Relaxed structures: P42/mnm GeO2(100) on R3c LiTaO3(11-20)

3 cells of GeO2(100) on 1 of LiTaO3(11-20), with [011] along [1-10-1]; the film is strained by +4.2% and +2.7% in the plane and −3.2% along its normal. The learned potential PET-MAD placed the film on the substrate, for up to three pairs of terminations. DFT then relaxed up to 6 Å on each side of the interface, with the rest of the substrate held and the rest of the film rigid, and the same atoms of each slab alone.

The interface (24 Ge, 16 Li, 96 O and 16 Ta atoms), relaxed in r2SCAN+rVV10:
152
Lattice="5.4536 0 0 0.6605 7.4462 0 0 0 50.4" pbc="T T F"
O 1.459 1.001 6.626
O 3.684 5.318 6.734
O 5.577 3.393 6.86
Li 2.628 3.689 7.332
Li 3.29 7.171 7.316
Ta 5.497 1.573 7.54
Ta 5.247 5.171 7.644
O 5.441 7.133 7.687
O 3.503 2.045 8.395
O 1.659 4.832 8.57
O 0.751 1.888 9.227
O 4.472 4.71 9.275
O 2.903 7.151 9.438
Ta 2.657 1.63 10.018
Ta 2.766 5.359 10.099
Li 0.433 3.647 10.183
Li 0.175 0.107 10.252
O 2.503 3.407 10.735
O 1.067 5.752 11.04
O 4.098 1.019 11.077
O 1.323 1.058 11.658
O 3.78 5.685 11.755
O 5.239 3.431 12.018
Li 2.76 0.021 12.672
Ta 5.257 1.629 12.672
Li 3.09 3.744 12.672
Ta 5.587 5.352 12.672
O 5.569 7.154 13.325
O 3.444 1.983 13.58
O 1.66 4.754 13.666
O 4.387 4.754 14.234
O 0.717 1.983 14.319
O 2.842 7.154 14.575
Li 0.033 0.021 15.228
Ta 2.53 1.629 15.228
Li 0.363 3.744 15.228
Ta 2.86 5.352 15.228
O 2.512 3.431 15.881
O 1.047 5.706 16.137
O 4.056 1.031 16.222
O 1.33 1.031 16.79
O 3.774 5.706 16.876
O 5.239 3.431 17.131
Li 2.76 0.021 17.784
Ta 5.257 1.629 17.784
Li 3.09 3.744 17.784
Ta 5.587 5.352 17.784
O 5.569 7.154 18.438
O 3.444 1.983 18.693
O 1.66 4.754 18.779
O 4.387 4.754 19.346
O 0.717 1.983 19.432
O 2.842 7.154 19.687
Li 0.033 0.021 20.341
Ta 2.53 1.629 20.341
Li 0.363 3.744 20.341
Ta 2.86 5.352 20.341
O 2.512 3.431 20.994
O 4.078 1.056 21.32
O 1.061 5.706 21.291
O 1.366 1.01 21.911
O 3.771 5.689 21.984
O 5.298 3.431 22.259
Ta 5.298 1.626 22.871
Li 3.086 3.851 22.912
Ta 5.557 5.379 22.946
Li 3.421 7.395 22.875
O 5.524 7.187 23.515
O 3.49 2.09 23.752
O 1.612 4.766 23.97
O 4.305 4.798 24.457
O 0.725 1.969 24.558
O 2.82 7.189 24.793
Ta 2.578 1.646 25.313
Li 5.658 3.696 25.316
Ta 2.739 5.398 25.539
Li 0.143 0.229 25.946
O 2.501 3.42 26.221
O 3.959 0.959 26.444
O 1.117 5.845 26.489
O 1.544 1.124 27.083
O 5.459 3.546 27.139
O 3.874 5.964 27.055
Ge 5.445 5.227 27.871
Ge 3.131 0.312 27.971
Ge 1.448 2.788 27.965
O 5.355 6.984 28.711
O 3.055 2.051 28.757
O 1.539 4.501 28.778
O 0.314 1.994 29.227
O 4.219 4.509 29.214
O 2.597 6.975 29.176
Ge 4.258 2.8 30.043
Ge 2.698 5.263 30.047
Ge 0.4 0.295 30.055
O 4.331 1.072 30.897
O 2.766 3.57 30.928
O 1.164 6.051 30.898
O 1.625 1.082 31.305
O 5.488 3.567 31.31
O 3.892 6.056 31.306
Ge 3.14 0.301 32.17
Ge 1.542 2.783 32.17
Ge 5.398 5.265 32.17
O 3.05 2.002 33.037
O 1.453 4.484 33.037
O 5.309 6.966 33.037
O 0.324 2.003 33.431
O 4.18 4.485 33.431
O 2.582 6.967 33.431
Ge 0.413 0.3 34.298
Ge 4.269 2.782 34.298
Ge 2.671 5.264 34.298
O 4.358 1.082 35.165
O 2.76 3.564 35.165
O 1.162 6.046 35.165
O 1.63 1.083 35.559
O 5.486 3.565 35.559
O 3.888 6.047 35.559
Ge 3.14 0.301 36.426
Ge 1.542 2.783 36.426
Ge 5.398 5.265 36.426
O 3.05 2.002 37.293
O 1.453 4.484 37.293
O 5.309 6.966 37.293
O 0.324 2.003 37.687
O 4.18 4.485 37.687
O 2.582 6.967 37.687
Ge 0.413 0.3 38.554
Ge 4.269 2.782 38.554
Ge 2.671 5.264 38.554
O 4.365 1.09 39.428
O 2.767 3.572 39.428
O 1.169 6.054 39.428
O 1.638 1.091 39.809
O 5.494 3.573 39.809
O 3.896 6.055 39.809
Ge 3.137 0.299 40.677
Ge 1.539 2.781 40.677
Ge 5.395 5.263 40.677
O 3.084 2.02 41.529
O 1.487 4.502 41.529
O 5.343 6.984 41.529
O 0.447 2.076 42.007
O 4.303 4.558 42.007
O 2.706 7.04 42.007
Ge 0.339 0.249 42.806
Ge 4.195 2.731 42.806
Ge 2.597 5.213 42.806
O 4.587 1.228 43.774
O 2.99 3.71 43.774
O 1.392 6.192 43.774

The strained slab of P42/mnm GeO2(100) alone (24 Ge and 48 O atoms), relaxed in r2SCAN+rVV10:
72
Lattice="5.4536 0 0 0.6605 7.4462 0 0 0 30.24" pbc="T T F"
O 1.858 1.231 6.707
O 5.715 3.712 6.707
O 4.117 6.194 6.708
Ge 3.064 0.251 7.675
Ge 1.467 2.733 7.676
Ge 5.322 5.216 7.676
O 3.173 2.077 8.475
O 1.575 4.56 8.475
O 5.431 7.043 8.474
O 0.357 2.022 8.953
O 4.214 4.503 8.952
O 2.615 6.986 8.952
Ge 0.41 0.3 9.804
Ge 4.265 2.782 9.805
Ge 2.669 5.264 9.804
O 4.366 1.092 10.673
O 2.767 3.574 10.672
O 1.17 6.057 10.673
O 1.639 1.092 11.054
O 5.494 3.573 11.055
O 3.898 6.056 11.053
Ge 3.142 0.303 11.928
Ge 1.544 2.785 11.928
Ge 5.4 5.267 11.928
O 3.052 2.004 12.796
O 1.455 4.486 12.796
O 5.311 6.968 12.796
O 0.326 2.004 13.19
O 4.182 4.486 13.19
O 2.584 6.968 13.19
Ge 0.415 0.302 14.056
Ge 4.271 2.784 14.056
Ge 2.674 5.266 14.056
O 4.359 1.083 14.924
O 2.762 3.566 14.924
O 1.164 6.048 14.924
O 1.632 1.084 15.318
O 5.488 3.566 15.318
O 3.89 6.048 15.318
Ge 3.142 0.303 16.185
Ge 1.544 2.785 16.185
Ge 5.4 5.267 16.185
O 3.052 2.004 17.052
O 1.455 4.486 17.052
O 5.311 6.968 17.052
O 0.326 2.004 17.446
O 4.182 4.486 17.446
O 2.584 6.968 17.446
Ge 0.415 0.302 18.313
Ge 4.271 2.784 18.313
Ge 2.674 5.266 18.313
O 4.367 1.091 19.187
O 2.769 3.574 19.187
O 1.171 6.056 19.187
O 1.64 1.092 19.568
O 5.496 3.574 19.568
O 3.898 6.056 19.568
Ge 3.139 0.3 20.436
Ge 1.541 2.782 20.436
Ge 5.397 5.264 20.436
O 3.087 2.022 21.288
O 1.489 4.504 21.288
O 5.345 6.986 21.288
O 0.449 2.078 21.766
O 4.305 4.56 21.766
O 2.708 7.042 21.766
Ge 0.341 0.25 22.564
Ge 4.197 2.732 22.564
Ge 2.599 5.215 22.564
O 4.589 1.23 23.533
O 2.992 3.711 23.533
O 1.394 6.194 23.533

The interface (24 Ge, 16 Li, 96 O and 16 Ta atoms), relaxed in r2SCAN+rVV10:
152
Lattice="5.4536 0 0 0.6605 7.4462 0 0 0 51.2" pbc="T T F"
O 1.728 5.272 6.805
O 1.399 1.202 7.297
O 5.033 3.453 7.519
Ta 5.878 5.208 7.976
O 5.327 7.134 8.113
Li 2.701 0.148 8.215
Ta 5.378 1.623 8.184
Li 3.122 3.708 8.255
O 3.399 1.908 9.106
O 1.566 4.666 9.349
O 4.299 4.86 9.662
O 0.656 1.926 9.874
O 2.744 7.153 10.111
Li 5.759 3.82 10.731
Ta 2.565 1.626 10.768
Ta 2.895 5.355 10.774
Li 0.15 0.046 10.951
O 2.548 3.41 11.421
O 1.032 5.703 11.712
O 4.054 0.999 11.769
O 1.311 1.03 12.335
O 3.772 5.703 12.425
O 5.239 3.431 12.691
Li 2.76 0.021 13.344
Ta 5.257 1.629 13.344
Li 3.09 3.744 13.344
Ta 5.587 5.352 13.344
O 5.569 7.154 13.998
O 3.444 1.983 14.253
O 1.66 4.754 14.339
O 4.387 4.754 14.906
O 0.717 1.983 14.992
O 2.842 7.154 15.247
Li 0.033 0.021 15.901
Ta 2.53 1.629 15.901
Li 0.363 3.744 15.901
Ta 2.86 5.352 15.901
O 2.512 3.431 16.554
O 1.047 5.706 16.809
O 4.056 1.031 16.895
O 1.33 1.031 17.463
O 3.774 5.706 17.548
O 5.239 3.431 17.804
Li 2.76 0.021 18.457
Ta 5.257 1.629 18.457
Li 3.09 3.744 18.457
Ta 5.587 5.352 18.457
O 5.569 7.154 19.11
O 3.444 1.983 19.366
O 1.66 4.754 19.451
O 4.387 4.754 20.019
O 0.717 1.983 20.105
O 2.842 7.154 20.36
Li 0.033 0.021 21.013
Ta 2.53 1.629 21.013
Li 0.363 3.744 21.013
Ta 2.86 5.352 21.013
O 2.512 3.431 21.667
O 1.054 5.693 21.919
O 4.031 1.037 22.034
O 1.318 1.049 22.569
O 3.779 5.72 22.666
O 5.223 3.424 22.905
Li 2.799 0.124 23.514
Li 3.068 3.609 23.537
Ta 5.549 5.348 23.543
Ta 5.28 1.647 23.629
O 5.624 7.133 24.211
O 3.474 1.97 24.544
O 1.667 4.676 24.532
O 4.461 4.736 25.138
O 0.772 1.996 25.218
O 2.954 7.159 25.354
Ta 2.832 5.39 25.909
Ta 2.543 1.593 26.211
Li 5.994 7.39 26.153
Li 0.41 3.953 26.329
O 2.576 3.394 26.906
O 1.193 5.814 27.006
O 4.033 0.932 27.137
O 1.232 0.81 27.628
O 3.591 5.65 27.722
O 5.089 3.242 27.796
Ge 5.158 1.57 28.517
Ge 3.633 3.98 28.601
Ge 1.943 6.465 28.566
O 5.873 7.252 29.341
O 3.568 2.268 29.406
O 2.037 4.731 29.376
O 0.898 2.273 29.84
O 3.16 7.243 29.788
O 4.782 4.783 29.858
Ge 2.411 1.504 30.672
Ge 0.845 3.988 30.676
Ge 4.695 6.482 30.667
O 3.938 0.722 31.522
O 2.339 3.208 31.549
O 0.768 5.707 31.521
O 1.212 0.722 31.93
O 5.069 3.207 31.932
O 3.474 5.696 31.929
Ge 5.158 1.511 32.792
Ge 3.561 3.993 32.792
Ge 1.963 6.475 32.792
O 3.65 2.292 33.66
O 2.052 4.774 33.66
O 5.908 7.256 33.66
O 0.923 2.292 34.054
O 4.778 4.774 34.054
O 3.181 7.256 34.054
Ge 2.431 1.512 34.921
Ge 0.833 3.995 34.921
Ge 4.689 6.477 34.921
O 3.94 0.731 35.788
O 2.343 3.213 35.788
O 0.745 5.695 35.788
O 1.214 0.73 36.182
O 5.07 3.212 36.182
O 3.473 5.694 36.182
Ge 5.158 1.511 37.049
Ge 3.561 3.993 37.049
Ge 1.963 6.475 37.049
O 3.65 2.292 37.916
O 2.052 4.774 37.916
O 5.908 7.256 37.916
O 0.923 2.292 38.31
O 4.778 4.774 38.31
O 3.181 7.256 38.31
Ge 2.431 1.512 39.177
Ge 0.833 3.995 39.177
Ge 4.689 6.477 39.177
O 3.933 0.723 40.051
O 2.335 3.205 40.051
O 0.738 5.687 40.051
O 1.206 0.722 40.433
O 5.062 3.204 40.433
O 3.465 5.686 40.433
Ge 5.161 1.514 41.3
Ge 3.563 3.996 41.3
Ge 1.966 6.478 41.3
O 3.616 2.274 42.153
O 2.018 4.756 42.153
O 5.874 7.238 42.153
O 0.799 2.218 42.63
O 4.655 4.7 42.63
O 3.057 7.182 42.63
Ge 2.505 1.564 43.429
Ge 0.908 4.046 43.429
Ge 4.764 6.528 43.429
O 3.711 0.585 44.397
O 2.113 3.067 44.397
O 0.515 5.549 44.397
